Relaxed structures from a DFT study of a regular O atom near the interface of amorphous HfO2 on amorphous InGa3Zn2O8

They can include metastable forms and reference structures, such as a clean host or a free molecule. Learned potentials proposed many of the starting structures, and made any amorphous part.

A reaction's end (Ga30HHf40In10O160Zn20, charge +1), relaxed in r2SCAN:
261
Lattice="11 0 0 0 11 0 0 0 25.96" pbc="T T T"
O 6.254 8.406 0.015
Ga 0.858 4.843 0.174
O 0.629 1.321 0.374
Ga 1.798 9.362 0.541
O 4.51 5.736 0.734
O 4.274 10.985 0.663
O 10.269 5.841 0.941
O 0.457 8.115 0.866
O 3.428 8.452 0.906
Zn 4.779 1.881 0.973
In 9.749 2.426 1.086
O 7.707 9.954 1.312
Zn 7.297 0.843 1.705
O 1.82 5.519 1.657
O 7.17 5.842 1.706
Zn 7.064 7.964 1.769
In 9.794 9.785 1.813
O 1.068 10.372 1.948
Zn 5.692 4.561 2.048
Ga 1.419 1.287 2.115
O 6.227 2.618 2.139
Ga 4.497 9.766 2.084
O 3.168 2.026 2.171
Ga 0.509 6.78 2.266
O 8.988 7.761 2.349
O 0.601 3.031 2.355
In 3.469 6.756 2.437
O 9.353 0.844 2.463
Ga 8.887 5.627 2.518
O 8.94 3.731 2.568
Zn 2.605 3.839 2.665
O 5.225 8.064 2.855
O 5.781 0.051 2.965
O 1.728 7.843 3.16
O 4.223 4.883 3.359
O 3.369 10.165 3.497
Zn 7.553 2.897 3.6
O 10.583 5.815 3.556
Zn 4.082 1.025 3.686
Ga 1.533 9.657 3.718
Ga 0.118 4.064 3.837
O 10.303 9.615 3.986
O 1.184 0.757 4.056
O 8.174 6.023 4.311
Ga 6.743 10.629 4.448
In 10.094 0.774 4.487
O 1.856 4.257 4.543
In 9.038 7.936 4.494
Ga 5.438 7.846 4.705
O 7.08 8.867 4.709
O 8.034 0.926 4.939
O 3.491 6.877 4.88
O 10.236 2.949 5.009
O 6.62 3.541 5.109
Ga 3.429 5.015 5.12
O 3.719 1.996 5.253
Ga 7.206 5.177 5.569
O 1.618 9.31 5.581
O 5.913 6.447 5.773
O 5.861 0.237 5.959
In 1.929 1.262 5.977
Ga 2.743 8.009 6.098
Zn 5.103 2.883 6.188
O 4.547 8.699 6.34
O 10.849 0.313 6.54
O 9.7 7.883 6.476
Zn 10.994 9.303 6.627
Ga 7.457 1.046 6.745
Ga 10.5 3.38 6.761
O 4.054 4.524 6.801
Ga 4.727 10.392 7.1
O 1.13 2.7 7.271
O 10.463 5.113 7.322
O 7.87 5.155 7.343
O 3.026 0.041 7.38
Zn 5.589 7.322 7.422
O 6.391 2.304 7.589
O 9.191 2.254 7.553
Ga 9.066 6.603 7.639
O 2.006 7.438 7.692
O 8.33 10.723 7.781
Ga 9.975 0.543 8.21
Zn 0.858 5.926 8.244
H 6.393 5.098 8.35
O 7.353 7.636 8.268
O 5.776 10.402 8.597
In 7.906 3.443 8.712
Ga 3.994 4.705 8.685
O 0.352 9.842 8.657
O 4.499 6.661 8.903
Ga 7.433 9.428 8.862
Ga 2.176 10.357 8.868
Zn 1.745 2.634 9.01
O 3.772 2.905 9.134
Zn 5.466 1.58 9.171
O 6.072 4.728 9.208
O 10.171 6.905 9.216
Ga 2.808 7.42 9.433
O 2.315 5.467 9.544
O 3.438 9.198 9.552
O 1.922 0.786 9.951
O 9.889 1.004 10.037
Ga 10.699 8.699 10.022
O 8.926 9.332 10.142
O 7.152 2.098 10.169
In 6.291 6.728 10.205
O 8.873 4.16 10.485
O 6.411 8.873 10.499
O 1.32 7.836 10.588
O 4.8 0.735 10.736
Ga 9.554 5.884 10.705
Ga 4.836 9.917 10.668
O 1.171 3.148 10.762
Ga 8.305 0.927 11.037
Zn 0.48 0.433 11.139
In 3.287 2.029 11.208
O 8.121 6.85 11.186
Ga 1.853 4.832 11.408
O 3.572 4.077 11.623
Zn 7.348 3.48 11.694
O 10.985 5.321 11.683
Ga 7.947 8.825 11.708
O 5.081 6.69 11.87
O 0.073 9.599 11.851
In 10.34 3.13 12.06
O 7.654 10.69 12.225
O 4.491 9.373 12.373
O 8.422 2.073 12.534
Ga 1.135 8.042 12.495
Ga 4.719 5.082 12.56
O 0.026 1.27 12.823
O 2.114 6.326 12.803
O 2.851 0.959 12.93
O 6.226 4.141 12.982
Zn 5.686 8.092 13.201
O 1.294 3.711 13.335
O 10.58 7.402 13.387
O 7.594 8.243 13.388
Zn 10.392 10.408 13.483
Zn 3.459 10.225 13.645
O 9.705 4.205 13.806
Hf 0.25 5.525 13.878
Hf 7.416 0.791 14.119
Hf 1.594 1.929 14.128
O 2.101 8.623 14.053
O 4.286 5.25 14.385
Zn 8.922 7.45 14.551
O 5.74 2.029 14.72
Hf 3.176 6.946 14.723
O 8.938 10.67 14.744
O 4.917 7.955 14.969
O 0.553 10.813 15.049
Hf 5.722 4.016 15.075
O 8.475 2.135 15.345
O 6.126 10.609 15.27
O 1.657 5.685 15.364
O 3.056 2.463 15.503
O 3.293 10.587 15.531
O 7.321 5.058 15.591
O 10.067 5.957 15.609
O 0.416 2.203 15.768
Hf 9.129 4.091 15.819
Hf 9.955 0.859 16.116
Hf 4.605 0.986 16.127
O 7.95 7.879 16.168
Hf 1.556 9.47 16.175
Hf 6.169 8.861 16.442
O 2.702 7.69 16.604
O 10.99 8.112 16.702
O 5.394 3.957 17.043
O 10.956 4.131 17.058
Hf 0.682 6.211 17.09
Hf 1.836 3.004 17.164
O 10.14 10.388 17.499
O 5.957 1.215 17.611
O 5.474 7.19 17.553
O 8.437 4.28 17.724
Hf 9.138 8.501 17.75
Hf 6.851 5.638 17.816
O 9.523 1.841 17.883
O 3.499 1.875 17.891
O 4.939 9.724 17.919
O 7.498 9.711 17.896
O 2.145 10.108 17.904
O 2.185 4.843 18.014
Hf 3.682 8.089 18.446
O 1.049 1.799 18.57
O 8.236 6.857 18.693
Hf 5.278 2.845 18.811
Hf 10.058 3.656 18.91
O 10.748 5.775 18.91
O 1.654 7.524 18.988
Hf 6.412 10.946 19.22
Hf 10.07 0.423 19.258
Hf 2.678 0.509 19.328
O 6.08 4.774 19.428
O 10.134 8.449 19.548
O 3.838 6.465 19.678
O 6.922 2.101 19.795
Hf 1.782 5.632 19.93
O 4.635 0.94 19.991
O 3.258 9.431 20.094
O 8.361 10.812 20.12
O 0.772 10.8 20.188
O 0.732 3.909 20.324
O 8.861 4.536 20.278
O 4.184 3.447 20.433
O 9.859 2.09 20.457
Hf 9.461 6.511 20.457
Hf 0.965 8.782 20.52
O 6.135 9.747 20.92
O 2.37 1.606 21.135
Hf 4.743 5.328 21.183
Hf 7.611 3.261 21.284
O 0.407 6.796 21.274
O 8.052 7.693 21.325
Hf 0.563 2.287 21.523
O 2.66 5.595 21.75
Hf 8.093 9.637 21.81
Hf 4.371 9.05 21.866
O 10.264 9.468 21.936
Hf 4.214 2.014 22.003
O 6.641 4.907 21.986
O 5.288 7.183 22.019
O 2.281 8.443 22.148
O 6.229 2.143 22.504
O 9.135 5.734 22.5
O 4.238 10.967 22.523
O 8.711 2.795 22.923
O 4.243 3.974 22.9
Hf 7.228 6.687 22.954
O 0.492 3.471 23.119
Hf 1.629 6.768 23.078
O 0.427 0.934 23.224
O 7.151 8.729 23.475
O 8.66 10.766 23.488
Hf 10.658 10.154 23.741
Hf 9.675 4.353 23.843
O 3.177 1.718 24.02
O 0.341 8.21 23.982
O 4.259 8.922 24.014
Hf 7.109 2.208 24.402
O 3.089 6.351 24.413
O 0.299 5.789 24.505
O 5.782 5.964 24.467
Hf 3.927 10.862 24.556
O 6.072 0.321 24.702
Hf 1.275 2.166 24.661
Hf 4.136 4.476 24.783
O 8.428 6.675 24.759
O 1.918 10.306 24.949
O 8.028 3.961 25.017
Hf 7.489 9.948 25.14
Hf 4.62 7.455 25.348
O 5.43 3.011 25.407
Hf 10.18 7.356 25.389
O 10.67 3.488 25.515
O 2.326 3.815 25.476
O 9.593 9.424 25.494
Zn 7.207 5.498 25.799
O 8.213 1.31 25.892

A reaction's end (Ga30HHf40In10O160Zn20, charge +1), relaxed in r2SCAN:
261
Lattice="11 0 0 0 11 0 0 0 25.96" pbc="T T T"
O 6.248 8.415 0.017
Ga 0.866 4.848 0.17
O 0.628 1.329 0.382
Ga 1.801 9.371 0.543
O 4.512 5.74 0.739
O 4.268 10.992 0.662
O 10.271 5.845 0.941
O 0.465 8.119 0.863
O 3.428 8.456 0.908
Zn 4.776 1.886 0.972
In 9.75 2.437 1.086
O 7.71 9.962 1.306
Zn 7.291 0.849 1.684
O 1.825 5.522 1.658
O 7.177 5.852 1.7
Zn 7.07 7.972 1.764
In 9.799 9.807 1.804
Zn 5.696 4.562 2.027
O 1.071 10.382 1.952
Ga 1.419 1.298 2.12
O 6.232 2.622 2.132
Ga 4.496 9.77 2.078
O 3.168 2.035 2.172
Ga 0.518 6.79 2.265
O 9.003 7.779 2.338
O 0.599 3.038 2.369
In 3.475 6.759 2.443
O 9.344 0.862 2.469
Ga 8.906 5.634 2.492
O 8.939 3.74 2.566
Zn 2.611 3.848 2.668
O 5.227 8.073 2.856
O 5.778 0.061 2.953
O 1.732 7.853 3.164
O 4.239 4.885 3.364
O 3.372 10.165 3.497
Zn 7.571 2.861 3.589
O 10.591 5.822 3.554
Zn 4.07 1.022 3.688
Ga 1.533 9.669 3.723
Ga 0.124 4.074 3.851
O 10.308 9.643 3.978
O 1.187 0.774 4.068
O 8.192 6.05 4.282
Ga 6.747 10.645 4.432
In 10.097 0.794 4.489
O 1.865 4.259 4.55
In 9.047 7.969 4.476
Ga 5.422 7.887 4.709
O 7.084 8.885 4.701
O 8.033 0.945 4.94
O 3.492 6.873 4.879
O 10.225 2.971 5.026
O 6.629 3.528 5.096
Ga 3.442 5.01 5.126
O 3.71 2.006 5.246
Ga 7.135 5.202 5.426
O 1.618 9.318 5.583
O 5.924 6.492 5.78
O 5.852 0.243 5.939
In 1.916 1.318 5.992
Ga 2.721 7.994 6.094
Zn 5.103 2.868 6.186
O 4.53 8.707 6.329
O 9.73 7.928 6.446
O 10.846 0.366 6.561
Zn 0.013 9.35 6.649
Ga 7.446 1.036 6.749
Ga 10.453 3.4 6.787
O 4.108 4.519 6.785
Ga 4.712 10.403 7.081
O 1.108 2.765 7.282
O 7.838 5.195 7.288
O 10.398 5.154 7.318
O 3.019 0.066 7.376
Zn 5.571 7.36 7.443
O 6.361 2.273 7.595
O 9.141 2.304 7.597
Ga 9.114 6.696 7.646
O 1.985 7.405 7.674
H 7.011 5.381 7.802
O 8.334 10.73 7.78
Ga 9.957 0.583 8.226
Zn 0.866 5.868 8.249
O 7.401 7.632 8.215
O 5.781 10.371 8.563
Ga 4.215 4.682 8.685
O 0.355 9.841 8.659
In 7.784 3.42 8.789
O 4.5 6.668 8.895
Ga 7.436 9.414 8.857
Ga 2.179 10.364 8.868
Zn 1.789 2.693 9.005
O 3.803 2.902 9.13
Zn 5.438 1.521 9.174
O 6.124 4.74 9.227
O 10.184 6.912 9.23
Ga 2.793 7.388 9.417
O 2.317 5.457 9.548
O 3.427 9.175 9.521
O 1.91 0.801 9.934
Ga 10.704 8.708 10.036
O 9.881 1.003 10.054
O 8.917 9.333 10.141
O 7.109 2.028 10.21
In 6.298 6.633 10.203
O 8.866 4.134 10.503
O 6.399 8.816 10.466
O 1.324 7.837 10.593
O 4.75 0.668 10.716
Ga 9.555 5.863 10.708
Ga 4.819 9.852 10.664
O 1.172 3.144 10.765
Zn 0.488 0.434 11.139
Ga 8.302 0.887 11.056
In 3.281 2.01 11.207
O 8.131 6.842 11.173
Ga 1.859 4.839 11.376
Zn 7.334 3.451 11.715
O 3.555 4.045 11.651
O 10.987 5.306 11.682
Ga 7.925 8.791 11.697
O 0.07 9.596 11.847
O 5.087 6.658 11.876
In 10.341 3.114 12.064
O 7.635 10.654 12.234
O 4.482 9.326 12.373
O 8.417 2.043 12.546
Ga 1.136 8.028 12.494
Ga 4.715 5.053 12.564
O 0.023 1.254 12.827
O 2.111 6.308 12.803
O 2.849 0.938 12.928
O 6.219 4.114 13.006
Zn 5.684 8.049 13.203
O 1.269 3.682 13.362
O 10.581 7.39 13.384
O 7.589 8.211 13.383
Zn 10.382 10.392 13.481
Zn 3.461 10.205 13.638
O 9.686 4.2 13.801
Hf 0.249 5.505 13.874
Hf 7.413 0.775 14.124
Hf 1.597 1.903 14.137
O 2.097 8.609 14.052
O 4.278 5.235 14.391
Zn 8.925 7.44 14.546
O 5.74 2.011 14.735
Hf 3.171 6.932 14.72
O 8.932 10.653 14.749
O 4.915 7.938 14.973
O 0.542 10.79 15.046
Hf 5.703 3.998 15.087
O 8.479 2.122 15.35
O 6.119 10.591 15.272
O 1.654 5.676 15.363
O 3.067 2.454 15.505
O 3.283 10.577 15.523
O 7.306 5.043 15.601
O 10.063 5.945 15.606
O 0.434 2.168 15.789
Hf 9.115 4.085 15.814
Hf 9.953 0.845 16.118
Hf 4.602 0.963 16.133
O 7.953 7.867 16.166
Hf 1.554 9.457 16.172
Hf 6.169 8.845 16.438
O 2.701 7.68 16.604
O 10.987 8.1 16.703
O 5.386 3.956 17.06
O 10.953 4.116 17.051
Hf 0.675 6.197 17.084
Hf 1.839 2.992 17.166
O 10.136 10.377 17.504
O 5.959 1.209 17.613
O 5.476 7.183 17.562
O 8.437 4.271 17.728
Hf 9.136 8.49 17.749
Hf 6.848 5.625 17.822
O 9.525 1.829 17.887
O 3.499 1.859 17.893
O 4.933 9.722 17.906
O 7.494 9.697 17.897
O 2.141 10.101 17.901
O 2.18 4.833 18.013
Hf 3.682 8.082 18.442
O 1.052 1.798 18.584
O 8.235 6.847 18.695
Hf 5.277 2.834 18.815
Hf 10.061 3.647 18.906
O 10.748 5.766 18.909
O 1.656 7.518 18.991
Hf 6.412 10.939 19.215
Hf 10.071 0.416 19.261
Hf 2.678 0.499 19.328
O 6.089 4.76 19.441
O 10.134 8.438 19.549
O 3.839 6.454 19.674
O 6.923 2.093 19.798
Hf 1.783 5.626 19.927
O 4.636 0.934 19.993
O 3.263 9.424 20.091
O 8.359 10.805 20.117
O 0.774 10.792 20.189
O 0.733 3.906 20.328
O 8.868 4.529 20.283
O 4.179 3.442 20.433
O 9.861 2.082 20.459
Hf 9.462 6.505 20.457
Hf 0.964 8.775 20.517
O 6.134 9.74 20.915
O 2.372 1.595 21.139
Hf 4.744 5.324 21.182
Hf 7.608 3.261 21.281
O 0.407 6.79 21.275
O 8.052 7.688 21.326
Hf 0.567 2.283 21.519
O 2.661 5.594 21.751
Hf 8.09 9.633 21.805
Hf 4.373 9.046 21.864
O 10.26 9.465 21.933
Hf 4.215 2.009 22
O 6.641 4.907 21.993
O 5.286 7.179 22.018
O 2.282 8.441 22.146
O 6.229 2.143 22.506
O 9.135 5.735 22.509
O 4.245 10.964 22.524
O 8.71 2.794 22.921
O 4.243 3.971 22.9
Hf 7.227 6.687 22.955
O 0.498 3.467 23.12
Hf 1.63 6.767 23.075
O 0.425 0.934 23.226
O 7.138 8.733 23.469
O 8.657 10.762 23.484
Hf 10.656 10.155 23.735
Hf 9.683 4.346 23.836
O 3.179 1.717 24.019
O 0.343 8.213 23.979
O 4.253 8.921 24.015
Hf 7.11 2.215 24.401
O 3.088 6.35 24.416
O 0.3 5.792 24.506
O 5.781 5.968 24.469
Hf 3.929 10.863 24.555
O 6.075 0.325 24.708
Hf 1.278 2.163 24.663
Hf 4.136 4.478 24.779
O 8.423 6.704 24.764
O 8.033 3.97 25.012
O 1.918 10.315 24.951
Hf 7.489 9.946 25.132
Hf 4.617 7.457 25.349
O 5.432 3.017 25.409
Hf 10.183 7.362 25.387
O 10.676 3.494 25.516
O 2.329 3.814 25.478
O 9.598 9.433 25.493
Zn 7.213 5.508 25.793
O 8.221 1.321 25.887

A reaction's end (Ga30HHf40In10O160Zn20, charge +1), relaxed in HSE06:
261
Lattice="11 0 0 0 11 0 0 0 25.96" pbc="T T T"
O 6.241 8.42 0.016
Ga 0.852 4.855 0.153
O 0.631 1.336 0.387
Ga 1.787 9.372 0.55
O 4.499 5.752 0.728
O 4.283 10.992 0.664
O 10.267 5.859 0.927
O 0.436 8.137 0.872
O 3.417 8.464 0.9
Zn 4.769 1.892 0.979
In 9.757 2.433 1.096
O 7.723 9.959 1.292
O 1.81 5.524 1.638
Zn 7.304 0.844 1.692
O 7.171 5.843 1.703
Zn 7.058 7.967 1.765
In 9.785 9.787 1.823
Zn 5.681 4.577 2.046
O 1.057 10.38 1.958
Ga 1.412 1.289 2.128
O 6.218 2.627 2.141
Ga 4.491 9.773 2.082
O 3.156 2.031 2.179
Ga 0.505 6.781 2.253
O 0.594 3.024 2.373
In 3.459 6.763 2.418
O 8.976 7.766 2.364
O 9.353 0.85 2.469
Ga 8.886 5.64 2.524
O 8.943 3.744 2.563
Zn 2.587 3.849 2.663
O 5.205 8.069 2.854
O 5.782 0.049 2.963
O 1.732 7.843 3.137
O 4.202 4.906 3.35
O 10.585 5.811 3.538
O 3.361 10.172 3.487
Zn 7.545 2.923 3.587
Zn 4.07 1.027 3.687
Ga 1.534 9.653 3.713
Ga 0.109 4.066 3.841
O 10.276 9.62 3.981
O 1.174 0.753 4.075
O 8.191 6.028 4.324
Ga 6.736 10.629 4.447
In 10.088 0.772 4.49
O 1.849 4.269 4.541
In 9.016 7.951 4.498
Ga 5.419 7.846 4.7
O 7.061 8.866 4.695
O 3.486 6.888 4.885
O 8.035 0.904 4.956
O 10.243 2.946 5.017
O 6.621 3.561 5.103
Ga 3.415 5.034 5.111
O 3.718 1.975 5.271
Ga 7.208 5.19 5.573
O 1.596 9.287 5.567
O 5.912 6.455 5.765
O 5.853 0.225 5.958
In 1.924 1.266 5.98
Ga 2.739 8.015 6.102
Zn 5.103 2.899 6.18
O 4.538 8.7 6.338
O 10.832 0.312 6.548
O 9.683 7.887 6.473
Zn 10.985 9.306 6.633
Ga 7.434 1.027 6.747
Ga 10.504 3.381 6.765
O 4.043 4.534 6.788
Ga 4.717 10.389 7.099
O 1.123 2.683 7.278
O 10.471 5.115 7.314
O 7.873 5.16 7.346
O 3.011 0.024 7.371
Zn 5.589 7.326 7.417
O 6.397 2.303 7.586
O 9.198 2.274 7.573
Ga 9.073 6.6 7.636
O 2.015 7.435 7.692
O 8.316 10.733 7.794
Ga 9.955 0.562 8.203
Zn 0.856 5.936 8.246
H 6.429 5.114 8.348
O 7.345 7.639 8.268
O 5.769 10.394 8.588
In 7.902 3.443 8.716
Ga 4.002 4.72 8.671
O 0.365 9.829 8.662
O 4.498 6.664 8.906
Ga 7.429 9.424 8.861
Ga 2.175 10.36 8.871
Zn 1.765 2.636 9.013
O 3.781 2.929 9.141
Zn 5.468 1.598 9.179
O 6.083 4.749 9.194
O 10.168 6.897 9.217
Ga 2.806 7.422 9.431
O 2.32 5.466 9.541
O 3.428 9.199 9.561
O 1.927 0.79 9.952
O 9.879 0.987 10.031
Ga 10.703 8.695 10.02
O 8.928 9.318 10.135
O 7.151 2.11 10.175
In 6.29 6.736 10.204
O 8.871 4.16 10.481
O 6.41 8.878 10.494
O 1.319 7.823 10.589
O 4.782 0.735 10.722
Ga 9.55 5.877 10.704
Ga 4.833 9.92 10.664
O 1.167 3.15 10.766
Ga 8.306 0.945 11.039
Zn 0.47 0.431 11.124
In 3.284 2.028 11.212
O 8.119 6.848 11.167
Ga 1.851 4.832 11.396
O 3.556 4.064 11.644
Zn 7.372 3.496 11.713
O 10.982 5.315 11.686
Ga 7.946 8.835 11.694
O 0.079 9.589 11.844
O 5.1 6.663 11.871
In 10.36 3.131 12.086
O 7.662 10.703 12.218
O 4.503 9.373 12.366
O 8.445 2.079 12.533
Ga 1.133 8.029 12.492
Ga 4.716 5.066 12.566
O 0.046 1.266 12.819
O 2.11 6.315 12.803
O 2.866 0.968 12.932
O 6.211 4.115 12.993
Zn 5.692 8.084 13.193
O 1.279 3.698 13.351
O 10.587 7.394 13.39
O 7.601 8.245 13.365
Zn 10.414 10.414 13.481
Zn 3.459 10.22 13.634
O 9.703 4.209 13.809
Hf 0.257 5.519 13.88
O 2.105 8.614 14.044
Hf 7.427 0.786 14.126
Hf 1.605 1.916 14.137
O 4.29 5.248 14.388
Zn 8.924 7.462 14.538
O 5.753 2.023 14.741
Hf 3.18 6.944 14.723
O 8.951 10.675 14.737
O 4.925 7.945 14.963
Hf 5.716 4.008 15.086
O 0.562 10.806 15.057
O 8.495 2.127 15.347
O 6.137 10.606 15.274
O 1.661 5.694 15.365
O 3.065 2.456 15.509
O 3.296 10.586 15.524
O 7.318 5.039 15.603
O 10.077 5.944 15.612
O 0.436 2.188 15.779
Hf 9.131 4.088 15.821
Hf 9.966 0.852 16.118
Hf 4.612 0.972 16.133
O 7.966 7.888 16.161
Hf 1.57 9.459 16.177
Hf 6.174 8.848 16.444
O 2.719 7.694 16.6
O 0 8.102 16.71
O 5.401 3.956 17.059
O 10.958 4.116 17.06
Hf 0.676 6.193 17.089
Hf 1.842 2.991 17.169
O 10.129 10.379 17.5
O 5.958 1.205 17.619
O 5.49 7.179 17.556
O 8.447 4.273 17.728
Hf 6.852 5.613 17.83
Hf 9.14 8.492 17.751
O 9.539 1.832 17.885
O 3.506 1.865 17.89
O 4.943 9.709 17.911
O 7.493 9.689 17.902
O 2.156 10.096 17.902
O 2.175 4.836 18.009
Hf 3.688 8.076 18.447
O 1.064 1.781 18.569
O 8.242 6.844 18.691
Hf 5.28 2.827 18.82
Hf 10.066 3.647 18.915
O 10.756 5.762 18.918
O 1.664 7.513 18.99
Hf 6.413 10.934 19.219
Hf 10.078 0.417 19.256
Hf 2.681 0.498 19.326
O 6.101 4.742 19.447
O 10.137 8.431 19.549
O 3.839 6.439 19.667
O 6.918 2.087 19.808
Hf 1.782 5.625 19.926
O 4.635 0.933 19.988
O 3.273 9.416 20.09
O 8.366 10.801 20.111
O 0.781 10.784 20.179
O 0.74 3.896 20.322
O 8.874 4.523 20.288
O 9.887 2.074 20.45
O 4.192 3.44 20.44
Hf 9.46 6.505 20.456
Hf 0.965 8.771 20.515
O 6.141 9.748 20.919
O 2.376 1.593 21.134
Hf 4.732 5.326 21.19
Hf 7.581 3.281 21.281
O 0.409 6.791 21.272
O 8.058 7.691 21.329
Hf 0.574 2.279 21.524
O 2.658 5.6 21.748
Hf 8.097 9.635 21.802
Hf 4.377 9.055 21.867
O 10.268 9.467 21.933
Hf 4.213 2.01 22.007
O 6.626 4.922 21.995
O 5.281 7.187 22.01
O 2.282 8.443 22.137
O 6.221 2.161 22.514
O 9.123 5.736 22.509
O 4.248 10.97 22.531
O 8.695 2.803 22.907
O 4.231 3.973 22.901
Hf 7.221 6.697 22.953
O 0.49 3.459 23.121
Hf 1.629 6.777 23.072
O 0.428 0.935 23.231
O 7.131 8.741 23.457
O 8.664 10.752 23.483
Hf 10.658 10.153 23.735
Hf 9.679 4.34 23.825
O 3.173 1.714 24.023
O 0.355 8.219 23.986
O 4.249 8.928 24.012
Hf 7.1 2.23 24.409
O 3.086 6.357 24.411
O 0.291 5.795 24.491
O 5.774 5.979 24.468
Hf 3.931 10.866 24.561
O 6.086 0.331 24.712
Hf 1.274 2.167 24.669
Hf 4.13 4.49 24.777
O 8.415 6.731 24.758
O 8.025 3.989 24.987
O 1.925 10.32 24.966
Hf 7.491 9.939 25.125
Hf 4.612 7.465 25.346
O 5.421 3.028 25.411
Hf 10.18 7.365 25.381
O 10.666 3.494 25.517
O 2.32 3.822 25.465
O 9.596 9.43 25.482
Zn 7.223 5.524 25.79
O 8.217 1.36 25.902
